Relaxed structures: P42/mnm MgF2(101) on Pnma Ca2GeO4(100)

3 cells of MgF2(101) on 2 of Ca2GeO4(100), with [10-1] along [001]; the film is strained by −1.6% and −4.7% in the plane and +2.5% along its normal. The learned potential PET-MAD placed the film on the substrate, for up to three pairs of terminations. DFT then relaxed up to 6 Å on each side of the interface, with the rest of the substrate held and the rest of the film rigid, and the same atoms of each slab alone.

The interface (32 Ca, 96 F, 16 Ge, 48 Mg and 64 O atoms), relaxed in r2SCAN+rVV10:
256
Lattice="5.2371 0 0 0 13.5384 0 0 0 56" pbc="T T F"
Ca 2.791 1.692 6.672
Ca 2.791 8.462 6.672
O 3.718 3.599 7.054
O 3.717 6.556 7.057
O 3.718 10.368 7.054
O 3.717 13.325 7.057
Ge 3.054 5.076 7.762
Ge 3.054 11.845 7.762
O 1.338 5.077 7.961
O 1.338 11.846 7.961
O 1.485 1.69 8.366
O 1.485 8.459 8.366
Ca 0.047 3.427 8.865
Ca 0.047 6.723 8.87
Ca 0.047 10.196 8.865
Ca 0.047 13.492 8.87
O 3.817 5.074 9.39
O 3.817 11.843 9.39
O 4.006 1.692 9.877
O 4.006 8.461 9.877
Ge 2.271 1.691 9.995
Ge 2.271 8.46 9.995
O 1.504 0.299 10.746
O 1.502 3.083 10.745
O 1.504 7.068 10.746
O 1.502 9.852 10.745
Ca 2.599 5.076 11.329
Ca 2.599 11.845 11.329
Ca 5.195 1.692 12.01
Ca 5.195 8.461 12.01
O 4.105 3.677 12.652
O 4.105 6.477 12.652
O 4.105 10.446 12.652
O 4.105 13.246 12.652
Ge 4.877 5.077 13.422
Ge 4.877 11.846 13.422
O 1.386 5.077 13.461
O 1.386 11.846 13.461
O 1.111 1.692 13.988
O 1.111 8.461 13.988
Ca 2.619 0 14.515
Ca 2.619 3.385 14.515
Ca 2.619 6.769 14.515
Ca 2.619 10.154 14.515
O 4.126 5.077 15.043
O 4.126 11.846 15.043
Ge 0.36 1.692 15.609
O 3.851 1.692 15.57
Ge 0.36 8.461 15.609
O 3.851 8.461 15.57
O 1.132 0.292 16.379
O 1.132 3.092 16.379
O 1.132 7.061 16.379
O 1.132 9.861 16.379
Ca 0.042 5.077 17.021
Ca 0.042 11.846 17.021
Ca 2.66 1.692 17.687
Ca 2.66 8.461 17.687
O 3.75 3.677 18.329
O 3.75 6.477 18.329
O 3.75 10.446 18.329
O 3.75 13.246 18.329
O 1.232 5.077 19.138
Ge 2.979 5.077 19.099
O 1.232 11.846 19.138
Ge 2.979 11.846 19.099
O 1.508 1.692 19.665
O 1.508 8.461 19.665
Ca 0 0 20.192
Ca 0 3.385 20.192
Ca 0 6.769 20.192
Ca 0 10.154 20.192
O 3.729 5.077 20.72
O 3.729 11.846 20.72
O 4.005 1.692 21.247
O 4.005 8.461 21.247
Ge 2.258 1.692 21.286
Ge 2.258 8.461 21.286
O 1.487 0.292 22.056
O 1.487 3.092 22.056
O 1.487 7.061 22.056
O 1.487 9.861 22.056
Ca 2.577 5.077 22.698
Ca 2.577 11.846 22.698
Ca 5.205 1.693 23.385
Ca 5.215 8.456 23.389
O 4.125 3.689 23.869
O 4.1 6.504 23.916
O 4.117 13.19 24.005
O 4.076 10.427 24.064
O 1.348 5.095 24.66
Ge 4.854 5.091 24.664
Ge 4.835 11.811 24.837
O 1.313 11.828 25.214
O 1.14 1.539 25.361
O 1.086 8.603 25.413
Ca 2.572 3.371 25.685
Ca 2.561 6.774 25.761
Ca 2.737 0.105 25.874
Ca 2.703 10.03 26.019
O 3.992 5.065 26.223
O 4.042 11.849 26.46
O 3.89 1.804 26.648
O 3.832 8.328 26.914
Ge 0.353 1.853 26.951
Ge 0.328 8.292 27.017
O 1.053 3.4 27.332
O 0.998 6.731 27.364
Ca 0.589 11.889 27.771
O 0.851 0.553 28.075
Ca 5.071 5.035 28.075
O 0.921 9.607 28.058
F 2.265 11.378 29.415
F 5.132 2.915 29.637
F 2.654 6.143 29.664
F 4.91 11.553 29.724
F 2.593 2.002 29.779
F 5.167 6.813 29.766
Mg 0.9 1.246 30.049
Mg 0.923 10.034 30.083
Mg 3.59 7.681 30.353
Mg 3.432 12.477 30.45
Mg 3.622 3.235 30.684
Mg 1.15 5.758 30.748
F 4.521 0.424 31.004
F 1.964 8.602 30.969
F 4.573 9.216 31.037
F 1.85 13.317 31.169
F 2.056 4.221 31.335
F 4.681 4.787 31.28
F 0.965 10.877 32.087
F 0.836 1.987 32.17
F 3.443 7.002 32.221
F 3.53 11.605 32.189
F 3.512 2.533 32.45
F 0.848 6.534 32.436
Mg 4.595 10.163 32.91
Mg 4.576 1.053 32.968
Mg 1.944 7.977 33.006
Mg 1.898 12.37 32.95
Mg 1.87 3.313 33.071
Mg 4.491 5.605 33.065
F 3.015 9.344 33.729
F 2.967 0.233 33.784
F 0.325 4.21 33.839
F 2.923 4.773 33.839
F 0.364 8.771 33.798
F 0.337 13.174 33.753
F 4.554 1.902 34.831
F 1.893 2.501 34.848
F 4.513 6.477 34.827
F 1.939 7.088 34.829
F 4.513 10.99 34.787
F 1.881 11.514 34.783
Mg 2.95 1.104 35.608
Mg 0.332 3.36 35.608
Mg 2.95 5.617 35.608
Mg 0.332 7.873 35.608
Mg 2.95 10.13 35.608
Mg 0.332 12.386 35.608
F 1.406 0.224 36.414
F 4.028 4.239 36.412
F 1.406 4.737 36.414
F 4.028 8.752 36.412
F 1.406 9.25 36.414
F 4.028 13.265 36.412
F 2.904 1.984 37.393
F 0.285 2.482 37.395
F 2.904 6.497 37.393
F 0.285 6.995 37.395
F 2.904 11.01 37.393
F 0.285 11.508 37.395
Mg 1.361 1.104 38.198
Mg 3.98 3.36 38.198
Mg 1.361 5.617 38.198
Mg 3.98 7.873 38.198
Mg 1.361 10.13 38.198
Mg 3.98 12.386 38.198
F 5.054 0.224 39.003
F 2.439 4.239 39.002
F 5.054 4.737 39.003
F 2.439 8.752 39.002
F 5.054 9.25 39.003
F 2.439 13.265 39.002
F 1.316 1.984 39.983
F 3.934 2.482 39.985
F 1.316 6.497 39.983
F 3.934 6.995 39.985
F 1.316 11.01 39.983
F 3.934 11.508 39.985
Mg 5.01 1.104 40.788
Mg 2.391 3.36 40.788
Mg 5.01 5.617 40.788
Mg 2.391 7.873 40.788
Mg 5.01 10.13 40.788
Mg 2.391 12.386 40.788
F 3.466 0.224 41.593
F 0.85 4.239 41.591
F 3.466 4.737 41.593
F 0.85 8.752 41.591
F 3.466 9.25 41.593
F 0.85 13.265 41.591
F 4.964 1.984 42.573
F 2.345 2.482 42.574
F 4.964 6.497 42.573
F 2.345 6.995 42.574
F 4.964 11.01 42.573
F 2.345 11.508 42.574
Mg 3.421 1.104 43.377
Mg 0.802 3.36 43.377
Mg 3.421 5.617 43.377
Mg 0.802 7.873 43.377
Mg 3.421 10.13 43.377
Mg 0.802 12.386 43.377
F 1.877 0.224 44.182
F 4.498 4.239 44.181
F 1.877 4.737 44.182
F 4.498 8.752 44.181
F 1.877 9.25 44.182
F 4.498 13.265 44.181
F 3.404 1.957 45.182
F 0.785 2.504 45.181
F 3.404 6.47 45.182
F 0.785 7.017 45.181
F 3.404 10.982 45.182
F 0.785 11.53 45.181
Mg 1.841 1.119 45.98
Mg 4.46 3.344 45.978
Mg 1.841 5.631 45.98
Mg 4.46 7.857 45.978
Mg 1.841 10.144 45.98
Mg 4.46 12.37 45.978
F 0.249 0.276 46.713
F 2.87 4.186 46.713
F 0.249 4.789 46.713
F 2.87 8.699 46.713
F 0.249 9.302 46.713
F 2.87 13.211 46.713
F 1.815 1.924 47.849
F 4.434 2.54 47.849
F 1.815 6.437 47.849
F 4.434 7.053 47.849
F 1.815 10.95 47.849
F 4.434 11.565 47.849
Mg 0.198 0.984 48.54
Mg 2.818 3.478 48.542
Mg 0.198 5.497 48.54
Mg 2.818 7.99 48.542
Mg 0.198 10.01 48.54
Mg 2.818 12.503 48.542
F 3.877 0.322 49.35
F 1.26 4.143 49.349
F 3.877 4.835 49.35
F 1.26 8.655 49.349
F 3.877 9.348 49.35
F 1.26 13.168 49.349

The strained slab of P42/mnm MgF2(101) alone (96 F and 48 Mg atoms), relaxed in r2SCAN+rVV10:
144
Lattice="5.2371 0 0 0 13.5384 0 0 0 33.6" pbc="T T F"
F 2.519 1.87 6.953
F 5.137 2.579 6.953
F 2.519 6.383 6.953
F 5.137 7.092 6.953
F 2.52 10.895 6.954
F 5.137 11.605 6.953
Mg 0.951 1.212 7.745
Mg 3.57 3.238 7.745
Mg 0.951 5.725 7.745
Mg 3.57 7.751 7.745
Mg 0.951 10.238 7.745
Mg 3.57 12.264 7.745
F 4.562 0.287 8.434
F 1.945 4.165 8.434
F 4.562 4.8 8.434
F 1.946 8.678 8.434
F 4.562 9.312 8.434
F 1.945 13.19 8.434
F 0.906 1.908 9.58
F 3.524 2.541 9.579
F 0.906 6.421 9.579
F 3.524 7.054 9.579
F 0.906 10.934 9.58
F 3.524 11.567 9.579
Mg 4.538 1.08 10.306
Mg 1.919 3.371 10.305
Mg 4.538 5.592 10.306
Mg 1.92 7.884 10.305
Mg 4.538 10.105 10.306
Mg 1.92 12.397 10.305
F 2.953 0.272 11.092
F 0.335 4.179 11.092
F 2.953 4.785 11.092
F 0.335 8.692 11.092
F 2.953 9.298 11.092
F 0.335 13.205 11.092
F 4.533 1.927 12.123
F 1.914 2.523 12.123
F 4.533 6.44 12.123
F 1.914 7.036 12.123
F 4.533 10.953 12.123
F 1.913 11.548 12.123
Mg 2.951 1.097 12.911
Mg 0.332 3.354 12.911
Mg 2.951 5.61 12.911
Mg 0.332 7.867 12.911
Mg 2.951 10.123 12.911
Mg 0.332 12.379 12.911
F 1.407 0.217 13.716
F 4.028 4.233 13.715
F 1.407 4.73 13.716
F 4.028 8.746 13.715
F 1.407 9.243 13.716
F 4.028 13.258 13.715
F 2.905 1.977 14.696
F 0.286 2.476 14.698
F 2.905 6.49 14.696
F 0.286 6.989 14.698
F 2.905 11.003 14.696
F 0.286 11.501 14.698
Mg 1.362 1.097 15.501
Mg 3.981 3.354 15.501
Mg 1.362 5.61 15.501
Mg 3.981 7.867 15.501
Mg 1.362 10.123 15.501
Mg 3.981 12.379 15.501
F 5.055 0.217 16.306
F 2.439 4.233 16.304
F 5.055 4.73 16.306
F 2.439 8.746 16.304
F 5.055 9.243 16.306
F 2.439 13.258 16.304
F 1.316 1.977 17.286
F 3.934 2.476 17.288
F 1.316 6.49 17.286
F 3.934 6.989 17.288
F 1.316 11.003 17.286
F 3.934 11.501 17.288
Mg 5.01 1.097 18.09
Mg 2.392 3.354 18.09
Mg 5.01 5.61 18.09
Mg 2.392 7.867 18.09
Mg 5.01 10.123 18.09
Mg 2.392 12.379 18.09
F 3.466 0.217 18.896
F 0.85 4.233 18.894
F 3.466 4.73 18.896
F 0.85 8.746 18.894
F 3.466 9.243 18.896
F 0.85 13.258 18.894
F 4.964 1.977 19.875
F 2.345 2.476 19.877
F 4.964 6.49 19.875
F 2.345 6.989 19.877
F 4.964 11.003 19.875
F 2.345 11.501 19.877
Mg 3.422 1.097 20.68
Mg 0.803 3.354 20.68
Mg 3.422 5.61 20.68
Mg 0.803 7.867 20.68
Mg 3.422 10.123 20.68
Mg 0.803 12.379 20.68
F 1.877 0.217 21.485
F 4.499 4.233 21.484
F 1.877 4.73 21.485
F 4.499 8.746 21.484
F 1.877 9.243 21.485
F 4.499 13.258 21.484
F 3.405 1.95 22.485
F 0.785 2.497 22.484
F 3.405 6.463 22.485
F 0.785 7.01 22.484
F 3.405 10.976 22.485
F 0.785 11.523 22.484
Mg 1.841 1.112 23.282
Mg 4.46 3.337 23.28
Mg 1.841 5.625 23.282
Mg 4.46 7.85 23.28
Mg 1.841 10.137 23.282
Mg 4.46 12.363 23.28
F 0.25 0.269 24.016
F 2.87 4.179 24.016
F 0.25 4.782 24.016
F 2.87 8.692 24.016
F 0.25 9.295 24.016
F 2.87 13.205 24.016
F 1.816 1.918 25.152
F 4.434 2.533 25.152
F 1.816 6.43 25.152
F 4.434 7.046 25.152
F 1.816 10.943 25.152
F 4.434 11.559 25.152
Mg 0.198 0.977 25.843
Mg 2.818 3.471 25.845
Mg 0.198 5.49 25.843
Mg 2.818 7.984 25.845
Mg 0.198 10.003 25.843
Mg 2.818 12.496 25.845
F 3.878 0.315 26.652
F 1.261 4.136 26.652
F 3.878 4.828 26.652
F 1.261 8.649 26.652
F 3.878 9.341 26.652
F 1.261 13.161 26.652
